Relaxed structures: Pt3Cu on amorphous SiO2

The learned potential PET-MAD made the oxide and the electrode by melting and quenching. DFT then relaxed the atoms toward forces of 0.1 eV/Å.

A periodic stack of oxide and electrode (Cu21O68Pt64Si34), relaxed in r2SCAN:
187
Lattice="10.5 0 0 0 10.5 0 0 0 25.0267" pbc="T T T"
Si 6.086 4.878 0.434
O 8.515 2.608 0.53
Si 3.353 5.927 0.487
O 4.902 9.616 0.7
O 2.586 4.519 0.823
Si 3.632 0.143 0.893
Si 10.389 7.064 0.93
O 7.484 9.806 0.867
O 4.866 5.747 0.985
O 8.766 7.072 0.975
O 0.284 5.498 1.072
O 0.491 2.781 1.239
O 2.792 7.182 1.295
O 2.314 9.785 1.274
Si 1.169 4.241 1.555
O 7.253 4.822 1.561
Si 9.515 2.249 1.741
O 9.371 0.653 2.139
O 3.825 1.238 2.083
Si 7.975 6.171 2.061
O 0.558 7.99 2.115
Si 2.139 8.409 2.077
Si 7.874 10.454 2.303
O 6.972 1.245 2.66
O 6.801 7.062 2.702
O 9.107 3.164 3.011
O 9.125 5.874 3.146
O 1.292 4.201 3.181
O 5.267 3.059 3.476
O 2.965 8.659 3.481
O 7.583 9.394 3.529
Si 4.098 1.865 3.56
O 3.075 6.133 3.809
Si 6.393 1.946 3.998
Si 6.933 7.969 4.019
O 2.696 2.251 4.281
Si 3.762 7.551 4.369
O 5.142 0.95 4.494
Si 1.512 3.328 4.535
Si 9.067 3.19 4.622
O 5.348 7.908 4.559
Si 9.288 6.16 4.72
O 0.387 6.517 4.942
O 7.658 2.388 4.953
O 0.088 2.657 5.03
O 8.086 7.268 5
Si 1.956 6.026 5.056
O 8.958 4.667 5.343
O 1.957 4.494 5.603
O 2.888 7.24 5.79
Pt 8.64 10.217 7.749
Pt 6.012 10.268 7.716
Pt 5.945 2.43 7.8
Pt 6.065 5.043 7.787
Cu 8.64 5.035 7.839
Cu 6.069 7.648 7.767
Pt 8.669 7.603 7.77
Pt 3.489 7.717 7.838
Pt 0.767 10.252 7.79
Pt 3.367 10.34 7.774
Cu 0.858 2.306 7.898
Cu 3.374 2.372 7.94
Pt 0.802 7.63 7.907
Pt 10.045 3.678 9.6
Pt 9.937 1.095 9.71
Cu 2.065 3.682 9.714
Pt 2.081 1.072 9.834
Pt 7.327 1.064 9.773
Pt 4.591 3.702 9.774
Pt 7.383 3.666 9.756
Pt 2.103 6.217 9.786
Pt 9.987 6.237 9.776
Pt 4.697 6.304 9.784
Pt 7.338 6.301 9.794
Pt 4.623 8.943 9.838
Pt 7.285 8.921 9.821
Pt 4.702 1.086 9.874
Cu 2.074 8.926 9.886
Pt 9.99 8.933 9.898
Pt 8.661 2.328 11.831
Pt 3.299 4.892 11.842
Cu 0.767 4.96 11.835
Cu 3.408 2.329 11.854
Pt 0.822 2.439 11.864
Cu 6.001 2.357 11.866
Pt 6.003 4.936 11.89
Pt 8.718 4.942 11.878
Pt 0.858 7.557 11.884
Cu 3.403 7.568 11.862
Pt 5.984 7.608 11.9
Pt 3.383 10.223 11.925
Pt 0.779 10.251 11.94
Pt 8.638 7.578 11.958
Pt 8.649 10.227 11.965
Pt 6.007 10.301 11.957
Cu 10.014 3.583 13.842
Cu 4.728 1.024 13.945
Pt 2.096 1.073 13.933
Cu 2.03 3.645 13.889
Pt 4.624 3.558 13.851
Pt 7.373 3.701 13.887
Pt 2.063 6.205 13.884
Pt 4.777 6.21 13.945
Cu 2.08 8.889 13.899
Pt 4.678 8.918 13.901
Pt 7.384 1.016 14.011
Cu 9.979 1.063 13.984
Pt 9.886 6.141 13.984
Cu 7.352 6.229 13.982
Pt 9.994 8.903 13.995
Pt 7.378 8.78 14.121
Pt 3.439 7.506 15.793
Pt 0.789 2.474 15.937
Pt 8.705 2.518 15.913
Pt 0.72 7.374 15.928
Pt 3.415 10.236 15.881
Pt 3.447 2.462 16.037
Pt 6.088 2.468 15.953
Pt 0.673 10.221 15.971
Pt 6.108 10.228 15.979
Pt 6.158 7.122 16.098
Cu 8.672 7.111 16.144
Cu 8.668 10.372 16.054
Pt 2.163 4.818 16.328
Cu 7.398 4.828 16.262
Pt 10.014 4.825 16.292
Pt 4.81 4.8 16.385
Pt 2.208 0.85 17.844
Cu 4.88 0.97 17.842
Pt 7.406 8.741 17.759
Pt 9.936 8.748 17.769
Pt 2.096 8.665 17.92
Pt 4.747 8.739 17.855
Pt 3.503 6.345 18.089
Cu 0.882 6.23 18.189
O 6.449 0.655 18.864
O 8.861 1.595 19.498
O 1.277 1.727 19.717
Si 6.373 8.274 19.783
O 5.978 6.681 19.875
Si 7.291 1.358 19.986
O 3.979 2.31 20.081
O 0.916 5.563 20.216
Si 10.208 1.784 20.334
O 6.603 2.798 20.353
Si 2.568 1.932 20.772
O 5.414 9.245 20.814
Si 5.146 3.054 20.97
O 10.11 3.288 20.991
O 4.853 4.636 21.027
O 7.618 8.446 20.968
Si 0.846 4.265 21.323
Si 5.836 5.898 21.267
O 7.299 0.542 21.435
O 10.312 0.576 21.382
O 2.116 3.294 21.547
Si 1.191 6.603 21.511
O 2.721 7.056 21.5
O 2.807 0.692 21.768
O 7.276 5.341 21.774
Si 6.722 9.558 21.782
O 0.26 7.861 21.858
O 5.176 6.924 22.35
O 4.967 2.452 22.484
O 0.858 5.348 22.543
Si 3.688 7.376 22.767
Si 10.251 0.329 22.962
O 3.447 8.945 23.148
O 7.393 2.694 23.197
Si 7.991 5.576 23.201
O 8.674 7.009 23.177
Si 9.869 8.043 23.219
Si 2.73 10.408 23.185
O 9.286 9.564 23.278
O 6.462 9.344 23.394
O 1.16 10.3 23.518
O 9.871 1.77 23.584
O 9.087 4.44 23.656
Si 5.92 2.416 23.78
Si 8.773 2.881 23.985
O 3.262 6.366 23.965
O 6.78 5.662 24.251
O 3.345 0.762 24.435
O 0.292 7.697 24.52
O 6.018 1.062 24.596
O 5.501 3.49 24.912
Si 6.243 10.006 24.861

A periodic stack of oxide and electrode (Cu21O68Pt64Si34), relaxed in r2SCAN:
187
Lattice="10.5 0 0 0 10.5 0 0 0 27.059" pbc="T T T"
O 6.692 7.428 0.064
O 5.078 5.319 0.371
Si 3.36 8.462 0.473
O 6.5 3.214 0.817
Si 4.971 3.755 0.763
O 9.181 3.916 0.79
Si 0.093 4.724 0.957
Si 5.694 6.648 1.058
O 1.401 3.801 1.227
O 7.082 9.836 1.175
O 4.466 7.66 1.344
O 2.653 9.513 1.459
Si 7.946 3.179 1.561
O 8.36 1.631 1.704
O 2.296 1.549 2.079
O 4.028 3.616 2.083
Si 2.468 3.14 2.25
O 10.395 5.679 2.243
Si 7.891 0.199 2.275
O 6.558 6.222 2.365
Si 2.461 0.056 2.659
O 9.198 9.857 2.674
O 7.667 3.879 3.005
O 1.176 10.09 3.495
O 6.94 0.466 3.552
Si 7.218 5.335 3.557
O 3.701 0.094 3.703
Si 10.14 6.231 3.734
O 10.439 7.798 3.707
O 2.125 3.601 3.755
Si 10.272 9.375 3.768
O 8.576 6.006 4.147
O 4.666 7.496 4.321
O 6.037 5.189 4.683
O 0.721 5.585 4.758
O 10.451 1.852 4.859
Si 1.947 4.572 5.026
Si 6.678 0.378 5.141
Si 4.79 6.087 5.18
O 9.753 9.796 5.249
Si 3.817 0.399 5.295
O 3.374 5.324 5.326
O 5.273 1.118 5.503
O 6.466 9.284 5.503
Si 5.091 8.433 5.618
Si 9.566 0.804 5.795
O 2.535 1.217 5.806
O 7.967 1.038 5.904
Si 1.143 2.003 6.022
O 3.906 9.444 6.04
O 1.52 3.559 6.234
O 5.24 7.035 6.531
O 0.133 1.122 7.056
Cu 6.194 6.634 8.339
Pt 7.361 4.186 8.446
Cu 3.225 6.491 8.353
Cu 8.292 9.807 8.821
Pt 4.793 4.575 8.905
Pt 0.682 6.233 8.877
Cu 10.486 0.279 9.023
Pt 2.207 4.133 9.034
Pt 8.22 1.781 9.084
Pt 9.947 3.901 9.144
Pt 4.245 2.088 9.179
Pt 8.629 6.259 9.329
Pt 6.007 0.083 9.581
Pt 1.817 1.732 9.932
Pt 2.04 8.233 9.85
Pt 4.732 8.044 9.985
Pt 9.964 8.371 10.072
Pt 3.497 10.325 10.309
Pt 7.306 8.314 10.515
Pt 6.36 3.014 10.618
Pt 6.365 5.783 10.714
Pt 3.148 5.979 10.831
Pt 10.02 1.991 11.099
Cu 0.673 6.22 11.44
Pt 0.857 10.168 11.408
Pt 7.683 0.786 11.507
Pt 8.534 4.232 11.504
Pt 1.833 3.694 11.703
Cu 4.726 1.552 11.795
Pt 4.553 4.256 12.129
Pt 8.809 6.792 12.196
Pt 5.585 9.605 12.171
Cu 4.885 7 12.457
Cu 9.087 9.31 12.491
Pt 2.441 8.023 12.592
Pt 3.016 0.139 13.002
Pt 6.732 5.273 13.337
Pt 8.723 2.441 13.446
Pt 10.485 4.585 13.377
Pt 0.825 1.831 13.451
Cu 3.307 2.618 13.554
Pt 6.154 2.662 13.615
Pt 2.606 5.457 13.574
Cu 0.289 7.103 13.801
Pt 7.021 7.933 13.874
Pt 7.269 0.072 14.009
Pt 0.713 9.598 14.017
Pt 4.411 8.718 14.372
Cu 4.85 0.79 14.64
Pt 8.754 5.955 14.894
Pt 4.823 6.138 14.994
Pt 9.539 0.674 15.282
Pt 2.254 7.523 15.347
Cu 9.1 8.572 15.346
Pt 1.74 3.752 15.406
Pt 2.442 1.079 15.53
Pt 4.503 3.531 15.617
Cu 7.044 4.002 15.638
Pt 9.537 3.448 15.698
Cu 7.167 1.596 16.139
Pt 6.088 9.616 16.239
Pt 6.998 7.19 16.447
Pt 0.183 6.658 16.677
Pt 3.415 9.425 16.796
Pt 0.591 9.454 16.818
Pt 2.921 5.58 17.03
Pt 4.686 1.309 17.105
Cu 5.585 5.168 17.217
Pt 0.479 1.633 17.321
Pt 8.451 5.158 17.568
Pt 8.826 0.051 17.777
Pt 0.437 4.281 17.753
Pt 2.755 3.056 17.855
Cu 9.007 7.924 18.017
Cu 8.724 2.653 18.056
Pt 4.605 7.484 18.139
Cu 2.029 7.724 18.069
Cu 2.441 0.571 18.417
Pt 6.847 9.068 18.715
Pt 6.728 1.207 18.757
Pt 6.646 3.826 19.049
Cu 4.588 10.06 19.048
Pt 6.832 6.492 19.085
Cu 4.258 4.864 19.154
Pt 4.501 2.29 19.581
O 10.306 7.771 19.894
O 0.648 2.35 20.596
O 0.216 5.125 20.774
O 1.426 10.132 20.82
Si 0.364 8.88 21.031
Si 10.19 6.608 21.123
Si 0.08 3.637 21.436
Si 1.34 1.16 21.49
O 9.512 9.54 21.62
O 9.039 3.329 21.733
O 8.713 6.502 21.789
O 0.692 7.587 22.036
O 2.691 1.89 22.075
O 6.472 3.092 22.345
O 3.566 7.198 22.419
O 6.369 7.65 22.519
O 8.166 0.94 22.629
Si 7.986 2.524 22.635
O 0.353 0.94 22.774
O 0.943 3.695 22.823
O 3.376 4.565 22.811
Si 9.491 0.066 22.864
Si 2.477 3.216 23.046
Si 7.656 6.769 22.995
Si 4.909 7.735 23.224
O 7.002 5.425 23.574
Si 3.333 6.01 23.569
Si 6.597 3.903 23.791
O 4.712 9.229 23.792
O 7.972 3.09 24.194
O 8.427 7.477 24.217
O 9.514 9.854 24.288
O 4.676 6.556 24.38
O 2.835 2.716 24.539
O 2.106 5.996 24.627
O 5.328 3.633 24.716
O 4.802 1.019 25.02
Si 9.411 8.444 25.05
Si 4.275 2.515 25.239
O 0.358 7.79 25.229
Si 4.991 9.937 25.216
O 6.511 9.639 25.676
Si 1.312 6.673 25.879
O 4 9.332 26.331
O 8.819 8.755 26.521
O 0.417 5.578 26.677
O 4.121 2.847 26.797
O 2.315 7.392 26.923
Si 7.266 8.922 26.913

A periodic stack of oxide and electrode (Cu21O68Pt64Si34), relaxed in r2SCAN:
187
Lattice="10.5 0 0 0 10.5 0 0 0 27.9254" pbc="T T T"
O 4.83 1.883 0.21
O 7.832 8.851 0.772
Si 9.223 8.021 0.94
O 2.669 0.749 1.147
Si 6.332 9.298 1.139
O 10.166 9.104 1.636
Si 5.376 1.712 1.713
O 6.156 0.298 1.832
O 9.415 6.662 1.839
O 5.925 8.092 2.116
O 5.999 3.132 2.293
O 0.55 0.82 2.418
O 3.72 4.768 2.545
O 1.549 6.438 2.454
Si 2.157 1.148 2.667
O 4.044 1.999 2.75
Si 0.003 6.084 2.918
Si 10.112 10.127 2.853
Si 4.611 3.547 3.124
O 10.431 4.472 3.096
Si 2.913 6.026 3.246
O 8.643 0.193 3.352
O 1.75 2.591 3.393
O 3.972 7.223 3.459
Si 5.506 7.712 3.597
O 2.687 10.496 3.725
Si 0.397 3.24 4.052
O 0.18 9.365 4.156
O 9.517 2.419 4.357
O 6.45 6.615 4.367
O 10.138 6.702 4.367
O 5.689 9.076 4.471
Si 8.562 1.154 4.673
O 4.824 3.803 4.679
O 2.421 5.653 4.718
O 7.016 1.509 5.095
Si 2.994 10.442 5.315
O 4.149 1.106 5.471
O 0.95 3.656 5.528
Si 0.113 9.745 5.716
O 9.35 0.324 5.904
Si 1.84 4.912 6.024
Si 6.79 6.48 5.98
Si 9.987 6.813 5.972
O 3.704 9.133 6.021
Si 5.663 1.366 6.053
Si 5.329 9.056 6.058
O 1.528 10.489 6.065
Si 4.806 4.096 6.287
O 8.4 6.415 6.269
O 10.248 8.356 6.459
O 5.937 5.226 6.55
O 0.699 5.927 6.657
O 6.087 7.786 6.688
O 3.268 4.463 6.753
O 5.941 10.404 6.782
O 5.43 2.716 6.917
Cu 9.486 1.248 7.83
Pt 9.232 3.642 8.515
Cu 6.704 10.041 8.693
Pt 1.236 3.116 9.095
Pt 0.845 0.289 9.283
Pt 7.43 1.917 9.257
Pt 10.496 8.148 9.736
Pt 3.248 10.286 9.829
Pt 0.014 5.496 9.866
Pt 7.756 7.934 9.871
Pt 8.887 10.229 9.864
Pt 3.583 2.481 9.971
Pt 7.832 5.227 9.989
Pt 2.645 7.745 10.033
Pt 5.163 8.532 9.965
Pt 5.261 5.891 10.09
Pt 2.755 5.062 10.195
Pt 9.873 2.124 10.626
Pt 5.483 0.706 10.692
Pt 5.871 3.431 10.709
Pt 1.733 1.481 11.557
Pt 1.256 9.349 11.739
Pt 7.75 1.355 11.928
Pt 1.018 4.04 11.958
Pt 1.097 6.729 12.014
Pt 8.908 6.704 11.98
Pt 8.735 3.898 12.215
Pt 3.869 6.554 12.218
Pt 6.294 7.761 12.153
Cu 8.438 9.233 12.235
Cu 3.863 3.836 12.318
Cu 6.583 5.267 12.329
Cu 3.825 9.193 12.328
Pt 3.984 1.271 12.949
Pt 10.089 0.555 12.987
Pt 6.127 10.194 13.131
Pt 6.131 2.773 13.518
Pt 10.202 8.334 13.945
Pt 1.847 2.461 14.003
Pt 2.392 5.058 14.109
Pt 10.217 5.555 14.085
Pt 1.876 10.332 14.12
Pt 2.403 7.747 14.152
Pt 5.065 5.219 14.292
Pt 9.806 2.953 14.419
Pt 7.657 7.288 14.351
Cu 5.043 7.754 14.389
Pt 8 1.004 14.634
Pt 7.734 4.658 14.627
Cu 4.038 2.976 15.149
Pt 4.254 10.074 15.092
Cu 6.728 9.386 15.402
Pt 10.485 0.73 15.834
Pt 1.24 6.293 16.131
Pt 5.808 1.369 16.214
Cu 1.29 3.661 16.168
Cu 1.194 8.942 16.253
Pt 2.551 1.347 16.45
Cu 3.624 5.228 16.413
Pt 9.047 8.887 16.364
Pt 5.983 4.022 16.46
Pt 8.962 6.165 16.469
Pt 3.584 7.907 16.548
Pt 6.2 6.756 16.654
Cu 8.805 3.48 16.797
Pt 8.219 0.843 17.243
Pt 6.669 9.202 17.834
Pt 4.247 10.184 17.912
Pt 0.214 2.237 18.136
Pt 0.218 4.886 18.178
Cu 7.427 5.21 18.349
Pt 0.167 7.473 18.257
Pt 4.371 2.26 18.378
Pt 2.573 6.25 18.538
Cu 8.196 7.458 18.529
Pt 0.075 10.065 18.451
Pt 6.907 2.777 18.568
Cu 2.359 3.631 18.564
Pt 4.798 4.869 18.666
Cu 4.798 7.613 18.707
Cu 2.32 8.815 18.662
Cu 2.243 0.91 18.938
Cu 6.014 0.492 19.516
Cu 9.037 3.744 19.491
Pt 8.811 1.296 19.731
Si 0.122 9.537 20.668
O 7.379 0.212 20.857
O 6.702 8.157 21.271
O 9.272 8.831 21.313
O 1.461 8.852 21.342
O 0.116 0.53 21.395
Si 7.767 9.363 21.646
O 2.527 6.49 21.843
O 5.104 6.039 21.913
O 4.121 8.509 21.933
Si 5.48 7.613 22.179
Si 2.553 8.078 22.207
O 0.923 2.703 22.445
O 3.195 4.073 22.555
Si 3.68 5.609 22.587
Si 0.384 1.223 22.797
Si 1.832 3.679 23.349
O 7.61 9.643 23.252
O 5.946 7.735 23.73
O 1.352 0.354 23.823
O 0.983 5.002 23.775
O 2.281 8.188 23.815
O 9.631 1.144 23.877
O 3.782 6.089 24.151
Si 6.82 8.895 24.444
O 2.195 2.912 24.725
Si 0.137 0.365 24.951
Si 2.976 7.253 24.956
O 9.911 6.609 25.105
Si 0.649 5.566 25.268
O 5.784 9.845 25.268
O 7.881 8.249 25.482
O 10.23 9.389 25.454
O 1.868 6.474 25.847
Si 9.44 7.999 25.818
O 3.865 8.155 25.948
O 0.449 1.439 26.139
Si 1.347 2.813 26.105
O 0.497 4.218 26.213
Si 4.636 9.511 26.37
O 3.56 0.22 26.583
O 2.449 2.618 27.267
O 9.688 7.683 27.376
Si 3.336 1.349 27.732
O 5.376 9.267 27.784
